Relaxed surfaces of TeSe4Ga6S4 (Pmmn)

Miller indices refer to the conventional cell with roughly a = 11.2 Å, b = 12.4 Å, c = 5.1 Å. A slab's termination, or an adsorbate's site, needn't be the most stable one. Unless it was free, the lattice is the bulk crystal's, which may come from another functional.

A (001) slab (24 Ga, 16 S, 16 Se and 4 Te atoms), relaxed in r2SCAN+rVV10:
60
Lattice="11.2402 0 0 0 12.3439 0 0 0 23.3944" pbc="T T F"
Te 2.81 3.086 7.009
Se 6.572 3.086 7.331
Se 10.288 3.086 7.331
Se 2.81 7.184 7.543
Se 2.81 11.332 7.543
S 6.608 7.001 7.774
S 10.253 7.001 7.774
S 6.608 11.514 7.774
S 10.253 11.514 7.774
Ga 2.81 1.208 8.688
Ga 2.81 4.964 8.688
Ga 6.53 1.304 8.821
Ga 10.331 1.304 8.821
Ga 6.53 4.868 8.821
Ga 10.331 4.868 8.821
Ga 0.899 7.474 9.078
Ga 4.721 7.474 9.078
Ga 0.899 11.041 9.078
Ga 4.721 11.041 9.078
Ga 8.43 7.38 9.204
Ga 8.43 11.136 9.204
S 0.985 0.821 10.117
S 4.635 0.821 10.117
S 0.985 5.351 10.117
S 4.635 5.351 10.117
Se 8.43 0.993 10.36
Se 8.43 5.179 10.36
Se 0.939 9.258 10.568
Se 4.681 9.258 10.568
Te 8.43 9.258 10.868
Te 2.81 3.086 12.526
Se 6.559 3.086 12.826
Se 10.301 3.086 12.826
Se 2.81 7.165 13.035
Se 2.81 11.351 13.035
S 6.605 6.993 13.277
S 10.255 6.993 13.277
S 6.605 11.523 13.277
S 10.255 11.523 13.277
Ga 2.81 1.208 14.191
Ga 2.81 4.964 14.191
Ga 6.519 1.303 14.316
Ga 10.341 1.303 14.316
Ga 6.519 4.869 14.316
Ga 10.341 4.869 14.316
Ga 0.909 7.476 14.574
Ga 4.711 7.476 14.574
Ga 0.909 11.04 14.574
Ga 4.711 11.04 14.574
Ga 8.43 7.38 14.707
Ga 8.43 11.136 14.707
S 0.988 0.829 15.62
S 4.633 0.829 15.62
S 0.988 5.342 15.62
S 4.633 5.342 15.62
Se 8.43 1.012 15.852
Se 8.43 5.16 15.852
Se 0.952 9.258 16.063
Se 4.668 9.258 16.063
Te 8.43 9.258 16.385
